Relaxed point defects in Ta2O5 (Pmmn)

Each is one defect in a periodic cell, named by the atoms that it adds and removes. Nearby atoms may have rearranged, and its site needn't be the most stable one. Unless it was free, the lattice is the bulk crystal's, which may come from another functional.

One Ta vacancy (O80Ta31, charge -5), loosely relaxed in r2SCAN:
111
Lattice="-7.6726 0 7.752 7.6726 0 7.752 0 13.0036 0" pbc="T T T"
O -0.981 7.8 1.929
O -1.006 11.635 1.922
O 0.966 1.201 2.041
O 0.959 5.324 2.001
Ta 0.96 1.361 3.783
Ta -0.961 7.867 3.807
Ta 2.876 7.867 3.806
Ta -0.954 11.668 3.779
Ta 2.874 11.668 3.778
O -0.982 0.802 3.92
O 2.904 0.802 3.921
Ta -2.875 1.342 3.948
O -2.875 3.264 3.891
O 0.956 3.291 3.905
Ta -2.879 5.151 3.95
Ta 0.957 5.155 3.909
O -0.967 5.664 3.898
O 2.883 5.663 3.898
O -2.878 7.359 3.877
O 0.957 7.403 3.889
O -0.97 9.748 3.867
O 2.885 9.748 3.865
O 0.961 12.103 3.881
O -2.876 12.17 3.869
O -2.874 1.385 5.831
O 4.802 1.386 5.831
O -2.883 5.22 5.833
O 4.801 5.219 5.833
O 0.959 5.273 5.838
O -4.774 7.795 5.784
O -0.971 7.795 5.797
O 2.886 7.795 5.797
O -0.974 11.607 5.781
O 2.899 11.606 5.781
O -4.755 11.651 5.764
O 0.966 1.275 5.869
Ta -4.849 11.792 7.65
O -6.715 7.695 7.749
Ta -0.968 7.852 7.69
Ta 2.884 7.852 7.69
Ta -4.784 7.973 7.686
Ta 6.7 7.974 7.686
O -0.918 9.734 7.747
O 2.835 9.734 7.747
O -4.486 9.789 7.729
O 6.404 9.79 7.728
Ta -0.956 11.661 7.66
Ta 2.878 11.661 7.659
Ta 6.771 11.792 7.651
O -4.717 0.717 7.759
O 6.639 0.717 7.761
O -0.97 0.801 7.758
O 2.893 0.801 7.758
Ta -2.934 1.315 7.827
Ta 0.96 1.347 7.773
Ta 4.855 1.315 7.827
O -2.909 3.265 7.767
O 0.956 3.279 7.762
O 4.825 3.265 7.767
O -6.718 3.351 7.766
Ta -6.716 5.075 7.808
Ta -2.923 5.144 7.827
Ta 4.838 5.144 7.827
Ta 0.957 5.15 7.803
O -0.973 5.643 7.761
O 2.889 5.643 7.761
O -4.796 5.703 7.76
O 6.712 5.705 7.76
O -2.865 7.349 7.755
O 0.958 7.357 7.759
O 4.78 7.35 7.755
O -6.712 11.568 7.76
O 0.961 12.139 7.753
O -2.816 12.15 7.752
O 4.739 12.151 7.751
O 0.965 1.289 9.665
O -2.875 1.384 9.726
O 4.8 1.384 9.726
O -2.886 5.219 9.722
O 4.803 5.219 9.723
O 0.959 5.251 9.71
O -4.777 7.798 9.681
O -0.973 7.792 9.68
O 2.888 7.792 9.68
O -4.743 11.636 9.673
O -0.979 11.609 9.669
O 2.904 11.609 9.668
Ta -0.952 11.67 11.543
Ta 2.873 11.67 11.542
O -0.979 0.814 11.599
O 2.901 0.814 11.599
O -2.885 3.264 11.643
O -0.966 5.657 11.623
O 2.882 5.657 11.624
O -2.88 7.359 11.629
O 0.957 7.393 11.615
Ta -0.961 7.868 11.575
Ta 2.877 7.868 11.574
O -0.967 9.75 11.617
O 2.883 9.75 11.617
O 0.961 12.116 11.585
O -2.875 12.17 11.621
Ta -2.878 1.342 11.7
O 0.956 3.286 11.682
Ta -2.879 5.151 11.702
Ta 0.957 5.158 11.703
Ta 0.96 1.355 11.774
O 0.964 1.142 13.51
O -0.984 7.795 13.536
O -0.994 11.652 13.516
O 0.958 5.345 13.562

One Ta vacancy (O80Ta31, charge -4, atomic moments summing to 0.9 μB), loosely relaxed in r2SCAN:
111
Lattice="-7.6726 0 7.752 7.6726 0 7.752 0 13.0036 0" pbc="T T T"
O -0.98 7.786 1.93
O -1.008 11.627 1.913
O 0.959 5.247 1.995
O 0.962 1.636 2.06
Ta 0.96 1.357 3.833
Ta -0.96 7.86 3.815
Ta 2.876 7.859 3.814
Ta -0.962 11.656 3.771
Ta 2.881 11.656 3.771
O 0.96 12.177 3.794
O -0.973 0.803 3.881
O 2.893 0.803 3.881
Ta -2.88 1.347 3.939
O -2.876 3.255 3.89
Ta -2.88 5.147 3.944
O -0.965 5.658 3.894
O 2.882 5.658 3.894
O -2.879 7.349 3.876
O 0.958 7.392 3.873
O -0.959 9.745 3.863
O 2.873 9.745 3.863
O -2.876 12.153 3.864
O 0.956 3.308 4.023
Ta 0.958 5.151 3.956
O -2.851 1.351 5.823
O 0.962 1.385 5.826
O 4.773 1.352 5.822
O -2.876 5.205 5.834
O 4.794 5.205 5.834
O -4.777 7.781 5.787
O -0.971 7.788 5.797
O 2.888 7.788 5.797
O -4.759 11.645 5.761
O -0.912 11.623 5.766
O 2.835 11.623 5.766
O 0.959 5.33 5.856
Ta -4.842 11.771 7.648
Ta 6.763 11.771 7.649
O -0.96 0.805 7.741
O 2.881 0.805 7.742
Ta -0.97 7.848 7.698
Ta 2.887 7.848 7.698
Ta -4.788 7.946 7.694
Ta 6.706 7.947 7.694
O -0.933 9.734 7.741
O 2.852 9.734 7.741
O -4.538 9.772 7.729
O 6.457 9.772 7.729
Ta -0.951 11.654 7.653
Ta 2.871 11.654 7.653
O -2.805 12.132 7.738
O 4.726 12.133 7.738
O 0.961 12.174 7.741
O -4.713 0.705 7.763
O 6.634 0.705 7.763
Ta -2.939 1.311 7.82
Ta 4.859 1.311 7.82
Ta 0.96 1.35 7.783
O -6.714 3.259 7.848
O -2.916 3.252 7.764
O 0.959 3.29 7.754
O 4.834 3.252 7.764
Ta -6.714 5.047 7.832
Ta -2.918 5.132 7.823
Ta 4.835 5.132 7.823
Ta 0.959 5.155 7.815
O -0.972 5.642 7.765
O 2.89 5.642 7.765
O -4.804 5.674 7.768
O 6.721 5.674 7.768
O -2.871 7.335 7.753
O 4.788 7.335 7.753
O 0.959 7.371 7.76
O -6.714 7.581 7.751
O -6.712 11.64 7.755
O -2.849 1.349 9.722
O 4.772 1.349 9.722
O 0.961 1.368 9.654
O -2.877 5.206 9.723
O 4.796 5.206 9.723
O 0.959 5.296 9.715
O -4.776 7.786 9.681
O -0.97 7.785 9.681
O 2.887 7.785 9.681
O -4.742 11.627 9.665
O -0.928 11.625 9.666
O 2.851 11.624 9.666
Ta -0.955 11.659 11.543
Ta 2.874 11.66 11.544
O -0.976 0.806 11.621
O 2.896 0.807 11.62
O -2.881 3.255 11.642
O 0.957 3.287 11.559
O -0.962 5.65 11.639
O 2.879 5.65 11.639
O -2.877 7.35 11.628
O 0.958 7.372 11.638
Ta -0.958 7.858 11.582
Ta 2.874 7.857 11.582
O -0.96 9.744 11.61
O 2.876 9.745 11.611
O -2.877 12.152 11.616
O 0.96 12.16 11.638
Ta -2.874 1.347 11.691
Ta -2.878 5.147 11.696
Ta 0.958 5.13 11.687
Ta 0.96 1.347 11.778
O 0.962 1.473 13.526
O -0.979 7.781 13.539
O -0.99 11.644 13.513
O 0.959 5.205 13.594

One interstitial O atom (O81Ta32, charge -2), loosely relaxed in r2SCAN:
113
Lattice="-7.6726 0 7.752 7.6726 0 7.752 0 13.0036 0" pbc="T T T"
O -0.975 7.802 1.916
O -0.952 11.699 1.918
O 0.951 1.31 1.971
O 0.928 5.189 1.972
Ta -0.995 7.848 3.811
Ta 2.871 7.868 3.805
Ta 2.884 11.635 3.803
Ta -0.983 11.655 3.826
O -0.97 0.843 3.898
O 2.854 0.847 3.893
O 0.927 3.249 3.904
O -2.91 3.251 3.896
O -0.986 5.656 3.898
O 2.839 5.654 3.894
O -2.9 7.332 3.886
O 0.933 7.328 3.876
O -1.008 9.751 3.875
O 2.641 9.752 3.875
O -2.884 12.172 3.884
O 0.949 12.174 3.876
Ta -2.908 1.346 3.976
Ta 0.95 1.345 3.978
Ta -2.92 5.154 3.98
Ta 0.94 5.153 3.976
O -4.792 7.802 5.805
O -0.964 7.799 5.815
O 2.852 7.818 5.808
O -4.767 11.706 5.804
O -0.944 11.703 5.817
O 2.878 11.689 5.808
O -2.869 1.316 5.858
O 0.957 1.303 5.859
O 4.773 1.337 5.869
O -2.895 5.19 5.86
O 0.933 5.196 5.859
O 4.75 5.169 5.87
O -6.733 7.35 7.745
O 4.782 7.346 7.743
Ta -4.812 7.854 7.682
Ta -0.977 7.854 7.711
Ta 2.859 7.855 7.686
Ta 6.694 7.854 7.666
O -4.821 9.752 7.734
O -0.979 9.751 7.736
Ta -0.967 11.65 7.726
Ta 2.868 11.65 7.685
Ta 6.705 11.647 7.679
Ta -4.803 11.65 7.68
O -6.72 12.153 7.744
O 4.796 12.161 7.745
O -4.8 0.84 7.776
O -0.961 0.843 7.79
O 2.874 0.842 7.774
O 6.712 0.837 7.754
Ta -6.718 1.352 7.845
Ta 4.791 1.35 7.847
O -6.731 3.25 7.787
O 0.944 3.25 7.76
O -2.882 3.251 7.769
O 4.801 3.25 7.804
Ta -6.728 5.146 7.843
O -4.814 5.661 7.777
O -0.976 5.657 7.79
O 2.861 5.66 7.775
O 6.697 5.664 7.755
O -2.892 7.345 7.763
O 0.943 7.345 7.773
O 6.695 9.75 7.758
O 2.859 9.752 7.756
O -2.878 12.16 7.762
O 0.957 12.158 7.773
Ta -2.883 1.353 7.855
Ta 0.955 1.354 7.856
Ta -2.893 5.146 7.859
Ta 0.945 5.145 7.854
Ta 4.781 5.148 7.851
O -2.896 1.33 9.721
O 0.987 1.336 9.723
O 4.81 1.304 9.726
O -2.92 5.176 9.723
O 0.962 5.163 9.722
O 4.785 5.201 9.727
O -4.813 7.821 9.666
O -0.976 7.831 9.695
O 2.886 7.809 9.67
O -4.788 11.684 9.665
O -0.959 11.672 9.696
O 2.909 11.699 9.669
O 2.874 0.851 11.646
O -2.908 3.251 11.649
O 2.858 5.65 11.647
O -2.93 7.292 11.637
O 0.953 7.291 11.626
Ta 2.807 7.862 11.557
Ta -1.007 8.191 11.566
O 0.173 9.747 11.602
O -2.191 9.753 11.559
O 2.979 9.752 11.629
Ta -0.999 11.308 11.578
Ta 2.818 11.643 11.556
O -2.917 12.218 11.636
O 0.967 12.208 11.627
O -0.974 0.887 11.655
Ta -2.864 1.33 11.732
Ta 0.901 1.331 11.731
O 0.91 3.25 11.662
Ta -2.877 5.169 11.735
Ta 0.89 5.168 11.729
O -0.989 5.618 11.654
O -0.979 7.839 13.529
O -0.963 11.66 13.533
O 0.987 1.318 13.619
O 0.961 5.181 13.619

One interstitial Ta atom (O80Ta33, charge +5), loosely relaxed in r2SCAN:
113
Lattice="-7.6726 0 7.752 7.6726 0 7.752 0 13.0036 0" pbc="T T T"
O -0.831 7.781 1.911
O -0.826 11.722 1.912
O 0.971 1.155 1.964
O 0.967 5.346 1.964
Ta 2.878 7.798 3.705
Ta 2.88 11.706 3.704
O 0.985 3.25 3.787
O -2.866 7.364 3.766
Ta -0.956 7.861 3.835
O -0.961 9.752 3.797
O 3.491 9.752 3.759
Ta -0.954 11.642 3.837
O -2.863 12.139 3.766
O -0.941 0.816 3.884
O 2.877 0.757 3.918
O -0.943 5.684 3.885
O 2.875 5.744 3.918
Ta -2.864 1.357 3.983
Ta 0.945 1.371 3.966
O -2.858 3.25 3.96
Ta -2.865 5.142 3.983
Ta 0.944 5.13 3.966
O 0.993 7.438 4.059
O 0.995 12.065 4.06
Ta 4.823 9.753 5.333
O -2.868 1.203 5.844
O 4.808 1.192 5.833
O 0.95 1.37 5.832
O 0.947 5.13 5.832
O -2.872 5.297 5.844
O 4.804 5.307 5.833
O -4.655 7.869 5.766
O -1.086 7.861 5.772
O 3.447 8.34 5.81
O 3.449 11.164 5.811
O -4.652 11.637 5.766
O -1.084 11.644 5.773
O -6.754 7.399 7.541
O 0.979 7.38 7.545
O -6.752 12.105 7.54
O 0.98 12.124 7.547
Ta -4.804 7.864 7.62
Ta -0.982 7.863 7.633
Ta -4.802 11.641 7.62
Ta -0.981 11.641 7.634
O 2.868 0.804 7.702
O 6.711 0.802 7.713
O -2.904 3.251 7.707
O 4.771 3.25 7.696
O 2.866 5.696 7.702
O 6.709 5.699 7.713
O -4.822 9.753 7.734
O -0.995 9.752 7.732
O -4.807 0.798 7.759
O -0.963 0.803 7.77
Ta -6.722 1.357 7.846
Ta 0.945 1.357 7.847
Ta -6.724 5.144 7.846
Ta 0.944 5.144 7.847
O -4.809 5.703 7.76
O -0.965 5.698 7.77
Ta 2.861 7.859 7.78
Ta 6.693 7.852 7.796
Ta 2.863 11.646 7.781
Ta 6.695 11.651 7.798
Ta -2.89 1.36 7.854
Ta 4.782 1.359 7.852
O -6.737 3.25 7.87
O 0.94 3.25 7.87
Ta -2.891 5.142 7.854
Ta 4.78 5.141 7.853
O 4.788 7.339 7.884
O -2.886 7.384 7.864
O 2.767 9.752 7.899
O 6.598 9.752 7.905
O -2.885 12.12 7.865
O 4.79 12.165 7.886
O 0.964 1.159 9.717
O -2.878 1.346 9.726
O 4.799 1.337 9.717
O -2.882 5.154 9.726
O 4.796 5.163 9.717
O 0.961 5.341 9.717
O 2.786 7.775 9.655
O -4.977 7.897 9.664
O -0.761 7.9 9.66
O -4.976 11.61 9.663
O -0.759 11.603 9.661
O 2.788 11.729 9.656
O 0.972 3.25 11.547
O -2.869 7.304 11.45
Ta -0.937 7.791 11.458
O -1.554 9.752 11.497
O 2.91 9.752 11.536
Ta -0.935 11.712 11.459
O -2.867 12.199 11.45
O 2.882 0.817 11.641
O 2.881 5.683 11.64
Ta 2.899 7.86 11.573
Ta 2.901 11.642 11.575
O -0.938 0.758 11.659
Ta -2.867 1.357 11.736
Ta 0.999 1.37 11.718
O -2.864 3.25 11.715
Ta -2.868 5.142 11.736
Ta 0.998 5.13 11.718
O -0.941 5.741 11.66
O 0.95 7.434 11.796
O 0.952 12.069 11.797
O -1.481 8.325 13.534
O -1.479 11.179 13.534
O 0.971 1.362 13.585
O 0.968 5.139 13.585

O in place of one Ta atom (O81Ta31, charge -1), loosely relaxed in r2SCAN:
112
Lattice="-7.6726 0 7.752 7.6726 0 7.752 0 13.0036 0" pbc="T T T"
O 0.585 1.803 1.701
O 0.919 5.001 1.886
O -0.938 7.782 1.904
O -0.942 11.651 1.886
O 2.848 0.869 3.742
Ta -0.964 11.638 3.736
Ta 2.877 11.636 3.729
O -0.914 0.852 3.813
O -0.983 5.622 3.837
O 2.844 5.632 3.833
O 0.929 7.285 3.843
Ta -0.994 7.841 3.794
Ta 2.845 7.84 3.797
O -2.851 12.163 3.832
O 0.974 12.206 3.771
O -2.929 3.247 3.891
O 0.973 3.197 3.884
Ta -2.915 5.13 3.934
Ta 0.932 5.119 3.92
O -2.905 7.349 3.854
O -0.989 9.734 3.857
O 2.803 9.736 3.862
Ta -2.877 1.341 3.959
Ta 0.97 1.317 4.125
O -0.846 11.687 5.744
O 2.854 11.705 5.742
O -2.727 1.315 5.825
O 4.667 1.311 5.82
O 0.929 5.107 5.798
O -2.878 5.234 5.822
O 4.742 5.24 5.822
O -4.836 7.782 5.788
O -0.952 7.76 5.776
O 2.827 7.761 5.777
O -4.661 11.648 5.75
O 1.008 1.301 5.898
Ta -0.917 11.646 7.622
Ta 2.892 11.649 7.622
Ta -4.81 11.776 7.615
Ta 6.778 11.779 7.614
O 6.641 0.727 7.694
O -6.665 3.091 7.746
O -2.918 3.239 7.749
O 4.842 3.242 7.747
O -0.962 5.617 7.74
O 2.857 5.622 7.739
O -4.785 5.665 7.748
O 6.675 5.673 7.746
O 0.948 7.298 7.726
O -6.726 7.362 7.734
O -2.859 7.359 7.747
O 4.754 7.366 7.747
Ta -0.945 7.849 7.674
Ta 2.85 7.851 7.678
Ta -4.714 7.955 7.679
Ta 6.616 7.958 7.675
O -0.883 9.73 7.716
O 2.836 9.733 7.71
O -4.559 9.772 7.719
O 6.49 9.778 7.725
O -6.684 11.726 7.693
O -2.762 12.136 7.744
O -4.668 0.725 7.758
O -0.897 0.813 7.774
O 2.879 0.811 7.797
Ta -2.872 1.302 7.838
Ta 4.853 1.304 7.836
O 0.983 3.222 7.806
Ta -2.882 5.106 7.81
Ta 0.955 5.105 7.822
Ta 4.79 5.106 7.81
Ta -6.719 5.379 7.779
O 4.742 12.135 7.754
O 0.991 12.179 7.764
Ta 0.99 1.312 8.016
O -6.197 2.446 8.789
O -4.723 11.624 9.635
O -2.774 1.34 9.723
O 4.803 1.327 9.724
O -2.879 5.219 9.704
O 0.934 5.19 9.717
O 4.74 5.222 9.705
O -4.859 7.786 9.655
O -0.943 7.761 9.662
O 2.818 7.766 9.664
O -0.863 11.675 9.659
O 2.858 11.661 9.662
O 0.99 1.295 9.822
Ta -0.959 11.658 11.518
Ta 2.868 11.654 11.522
O 0.914 3.243 11.577
O -2.88 3.253 11.648
O -2.908 7.356 11.606
Ta -0.984 7.858 11.557
Ta 2.836 7.855 11.563
O -1.002 9.744 11.577
O 2.822 9.739 11.592
O -2.884 12.17 11.584
O -0.962 0.831 11.728
O 2.9 0.826 11.7
Ta -2.873 1.346 11.708
Ta -2.898 5.135 11.687
Ta 0.927 5.1 11.688
O -0.978 5.64 11.654
O 2.835 5.631 11.662
O 0.93 7.323 11.65
O 0.968 12.173 11.719
Ta 0.964 1.347 11.931
O -0.959 7.79 13.536
O -1.009 11.637 13.5
O 0.915 4.99 13.638
O 1.034 1.569 13.689

O in place of one Ta atom (O81Ta31, charge -3), loosely relaxed in r2SCAN:
112
Lattice="-7.6726 0 7.752 7.6726 0 7.752 0 13.0036 0" pbc="T T T"
O -0.959 7.78 1.918
O -1.012 11.621 1.88
O 0.946 1.746 1.999
O 0.954 5.344 2.03
Ta -0.954 11.669 3.727
Ta 2.881 11.67 3.724
O 0.965 12.215 3.734
O -0.955 0.832 3.837
O 2.881 0.833 3.824
Ta -0.967 7.873 3.792
Ta 2.876 7.872 3.793
O -0.967 9.756 3.849
O 2.88 9.755 3.85
O -2.864 12.166 3.844
Ta -2.878 1.354 3.938
Ta 0.961 1.394 3.933
O -2.888 3.259 3.885
O -0.972 5.67 3.902
O 2.878 5.667 3.901
O -2.89 7.356 3.869
O 0.952 7.41 3.904
O 0.945 3.323 4.018
Ta -2.887 5.152 3.964
Ta 0.951 5.185 4.003
O -4.73 11.609 5.734
O -0.869 11.63 5.734
O 2.816 11.633 5.733
O -2.806 1.348 5.812
O 0.976 1.329 5.767
O 4.741 1.347 5.811
O -2.874 5.204 5.844
O 4.788 5.206 5.843
O -4.815 7.772 5.779
O -0.989 7.782 5.79
O 2.884 7.78 5.79
O 0.957 5.32 5.878
Ta -0.931 11.622 7.609
Ta 2.872 11.63 7.607
Ta -4.825 11.738 7.605
Ta 6.769 11.755 7.607
O -4.655 0.667 7.726
O 6.601 0.687 7.733
O -0.93 0.792 7.718
O 2.867 0.795 7.721
O 0.956 3.25 7.723
Ta -0.963 7.829 7.673
Ta 2.872 7.835 7.672
Ta -4.768 7.904 7.67
Ta 6.678 7.918 7.67
O -4.608 9.735 7.723
O -0.904 9.715 7.73
O 2.832 9.721 7.728
O 6.538 9.749 7.724
O -6.701 11.712 7.729
O -2.777 12.094 7.71
O 4.721 12.108 7.71
O 0.971 12.17 7.736
Ta -2.897 1.283 7.817
Ta 4.834 1.292 7.818
O -2.908 3.228 7.764
O 4.818 3.236 7.763
Ta -2.905 5.1 7.843
Ta 4.806 5.107 7.843
O -4.788 5.643 7.771
O -0.97 5.626 7.769
O 2.878 5.629 7.769
O 6.688 5.659 7.771
O -2.878 7.331 7.751
O 0.953 7.341 7.761
O 4.784 7.344 7.751
O -6.721 7.365 7.753
Ta 0.967 1.324 7.873
Ta 0.952 5.125 7.862
Ta -6.73 5.2 7.9
O -6.757 3.341 8.024
O -6.642 1.96 8.37
O -4.72 11.611 9.631
O -0.914 11.638 9.642
O 2.859 11.636 9.641
O -2.814 1.332 9.71
O 0.97 1.342 9.684
O 4.754 1.336 9.711
O -2.874 5.205 9.728
O 0.957 5.223 9.736
O 4.787 5.208 9.729
O -4.816 7.775 9.67
O -0.973 7.765 9.667
O 2.868 7.763 9.666
Ta -0.954 11.66 11.505
Ta 2.88 11.66 11.503
O -0.968 0.814 11.644
O 2.896 0.812 11.642
O -2.885 3.259 11.634
O 0.953 3.26 11.624
O -2.878 7.356 11.623
O 0.952 7.351 11.629
Ta -0.957 7.858 11.552
Ta 2.865 7.858 11.552
O -0.957 9.743 11.581
O 2.87 9.741 11.577
O -2.878 12.166 11.595
O 0.965 12.153 11.634
Ta -2.871 1.353 11.689
Ta -2.883 5.152 11.715
O -0.962 5.642 11.651
O 2.868 5.64 11.653
Ta 0.952 5.119 11.751
Ta 0.963 1.335 11.864
O -0.96 7.778 13.531
O -0.999 11.622 13.488
O 0.974 1.369 13.607
O 0.953 5.163 13.634

O in place of one Ta atom (O81Ta31, charge -5), loosely relaxed in r2SCAN:
112
Lattice="-7.6726 0 7.752 7.6726 0 7.752 0 13.0036 0" pbc="T T T"
O -0.94 7.817 1.93
O -1.022 11.619 1.929
O 0.976 5.381 1.997
O 0.937 0.956 2.118
Ta 0.953 1.36 3.819
O 0.969 3.282 3.807
Ta -0.951 7.866 3.815
Ta 2.888 7.866 3.815
Ta -0.958 11.661 3.785
Ta 2.861 11.662 3.785
O -2.865 3.262 3.892
Ta -2.866 5.142 3.942
Ta 0.97 5.159 3.886
O -0.956 5.66 3.892
O 2.896 5.661 3.895
O -2.865 7.362 3.878
O 0.971 7.4 3.905
O -0.985 9.741 3.88
O 2.913 9.743 3.878
O -2.889 12.178 3.865
O -0.997 0.796 3.958
O 2.893 0.797 3.955
Ta -2.883 1.329 3.953
O 0.948 12.038 3.955
O -2.918 1.404 5.837
O 4.796 1.4 5.837
O -2.868 5.233 5.83
O 0.97 5.206 5.828
O 4.812 5.231 5.831
O -4.784 7.819 5.787
O -0.942 7.787 5.8
O 2.892 7.788 5.8
O -4.765 11.643 5.764
O -1.04 11.595 5.792
O 2.913 11.596 5.791
O 0.937 1.243 5.874
Ta -0.941 7.863 7.695
Ta 2.879 7.856 7.695
Ta -4.733 7.991 7.691
Ta 6.668 7.975 7.691
O 2.791 9.729 7.75
O -4.471 9.803 7.734
O 6.37 9.784 7.738
Ta -0.972 11.664 7.665
Ta 2.861 11.655 7.665
Ta -4.873 11.801 7.653
Ta 6.759 11.774 7.652
O -4.731 0.709 7.761
O 6.61 0.679 7.757
O -0.987 0.804 7.761
O 2.877 0.8 7.761
Ta -2.947 1.303 7.832
Ta 0.949 1.339 7.777
Ta 4.841 1.297 7.832
O -2.917 3.267 7.771
O 0.964 3.259 7.765
O 4.843 3.26 7.769
O -6.721 3.583 7.769
Ta -2.89 5.136 7.819
Ta 0.97 5.136 7.786
Ta 4.832 5.13 7.819
Ta -6.695 5.363 7.787
O -0.958 5.64 7.756
O 2.897 5.636 7.756
O -4.736 5.764 7.752
O 6.683 5.758 7.754
O 0.971 7.329 7.756
O -2.838 7.39 7.754
O 4.777 7.375 7.754
O -6.702 7.584 7.755
O -0.875 9.735 7.75
O -6.728 11.517 7.752
O 0.943 12.134 7.751
O 4.718 12.143 7.764
O -2.835 12.158 7.763
O -6.825 2.265 7.872
O 0.938 1.257 9.668
O -2.916 1.401 9.73
O 4.798 1.398 9.729
O -2.871 5.234 9.718
O 0.97 5.198 9.701
O 4.814 5.231 9.717
O -4.784 7.819 9.681
O -0.945 7.779 9.676
O 2.896 7.783 9.677
O -4.768 11.628 9.679
O -1.026 11.601 9.667
O 2.898 11.6 9.668
Ta -0.961 11.664 11.544
Ta 2.864 11.665 11.545
O -0.993 0.809 11.582
O 2.89 0.81 11.579
O -2.876 3.263 11.645
O -0.956 5.655 11.621
O 2.896 5.655 11.618
O -2.867 7.362 11.63
O 0.971 7.39 11.596
Ta -0.951 7.865 11.574
Ta 2.889 7.866 11.575
O -0.972 9.742 11.6
O 2.902 9.744 11.607
O 0.948 12.075 11.554
O -2.888 12.178 11.62
Ta -2.886 1.329 11.706
O 0.964 3.278 11.746
Ta -2.867 5.142 11.694
Ta 0.97 5.16 11.688
Ta 0.952 1.353 11.753
O 0.945 0.988 13.464
O 0.974 5.389 13.54
O -0.941 7.818 13.539
O -1.027 11.627 13.513

O in place of one Ta atom (O81Ta31, charge -2, atomic moments summing to 0.9 μB), loosely relaxed in r2SCAN:
112
Lattice="-7.6726 0 7.752 7.6726 0 7.752 0 13.0036 0" pbc="T T T"
O 0.655 1.832 1.739
O -0.957 7.783 1.914
O -0.986 11.639 1.87
O 0.917 5.142 1.969
O 2.851 0.866 3.729
Ta -0.958 11.643 3.715
Ta 2.88 11.641 3.712
O 0.971 12.219 3.721
O -0.92 0.855 3.783
Ta -0.98 7.845 3.798
Ta 2.862 7.847 3.8
O -0.957 9.74 3.847
O -2.846 12.162 3.837
Ta -2.877 1.339 3.937
O -2.889 3.248 3.889
O 1.006 3.239 3.928
Ta -2.894 5.135 3.941
O -0.977 5.634 3.872
O 2.858 5.642 3.872
O -2.898 7.349 3.863
O 0.941 7.324 3.864
O 2.833 9.742 3.862
Ta 0.951 5.147 3.978
Ta 0.969 1.342 4.063
O -4.707 11.649 5.73
O -0.84 11.675 5.726
O 2.812 11.696 5.727
O -2.763 1.325 5.808
O 0.984 1.279 5.843
O 4.663 1.328 5.803
O -2.897 5.223 5.831
O 0.918 5.179 5.847
O 4.75 5.224 5.831
O -4.832 7.78 5.782
O -0.96 7.763 5.782
O 2.842 7.76 5.783
Ta -0.935 11.642 7.602
Ta 2.876 11.644 7.603
Ta -4.832 11.773 7.594
Ta 6.767 11.777 7.591
O 6.615 0.712 7.703
O -0.919 0.804 7.746
O -2.928 3.241 7.747
O 4.851 3.242 7.746
O -6.726 7.408 7.749
O -2.869 7.356 7.745
O 4.762 7.356 7.745
Ta -0.958 7.841 7.679
Ta 2.855 7.841 7.68
Ta -4.749 7.948 7.677
Ta 6.647 7.948 7.677
O -0.901 9.727 7.706
O 2.82 9.728 7.7
O -4.56 9.769 7.698
O 6.479 9.771 7.708
O -6.702 11.674 7.718
O -2.78 12.127 7.701
O 4.727 12.125 7.709
O -4.677 0.707 7.768
O 2.863 0.803 7.771
Ta -2.895 1.297 7.819
Ta 4.839 1.3 7.816
O 0.967 3.224 7.754
O -6.596 3.276 7.791
Ta -2.898 5.113 7.816
Ta 4.804 5.113 7.817
Ta -6.718 5.305 7.845
O -0.975 5.615 7.765
O 2.859 5.616 7.762
O -4.795 5.687 7.766
O 6.683 5.673 7.769
O 0.946 7.3 7.75
O 0.973 12.17 7.771
Ta 0.952 5.108 7.857
Ta 0.971 1.312 7.978
O -6.114 2.64 8.972
O -4.716 11.61 9.622
O 2.885 11.64 9.641
O -0.924 11.652 9.638
O -2.789 1.34 9.708
O 4.773 1.333 9.707
O 0.923 5.139 9.743
O -2.904 5.211 9.715
O 4.747 5.211 9.715
O -4.834 7.797 9.666
O -0.955 7.759 9.664
O 2.836 7.765 9.665
O 0.959 1.317 9.775
Ta 2.879 11.65 11.498
Ta -0.959 11.653 11.497
O -2.856 3.251 11.639
O 0.941 7.322 11.637
O -2.893 7.353 11.615
Ta -0.968 7.85 11.56
Ta 2.851 7.848 11.563
O -0.989 9.737 11.571
O 2.864 9.735 11.585
O 0.966 12.132 11.634
O -2.892 12.169 11.588
O -0.97 0.81 11.689
O 2.905 0.808 11.658
Ta -2.864 1.342 11.688
O 0.971 3.228 11.708
Ta -2.881 5.138 11.694
Ta 0.947 5.094 11.732
O -0.971 5.629 11.651
O 2.848 5.625 11.66
Ta 0.969 1.306 11.942
O -0.96 7.783 13.533
O -1.004 11.626 13.479
O 0.9 5.087 13.647
O 0.993 1.225 13.683
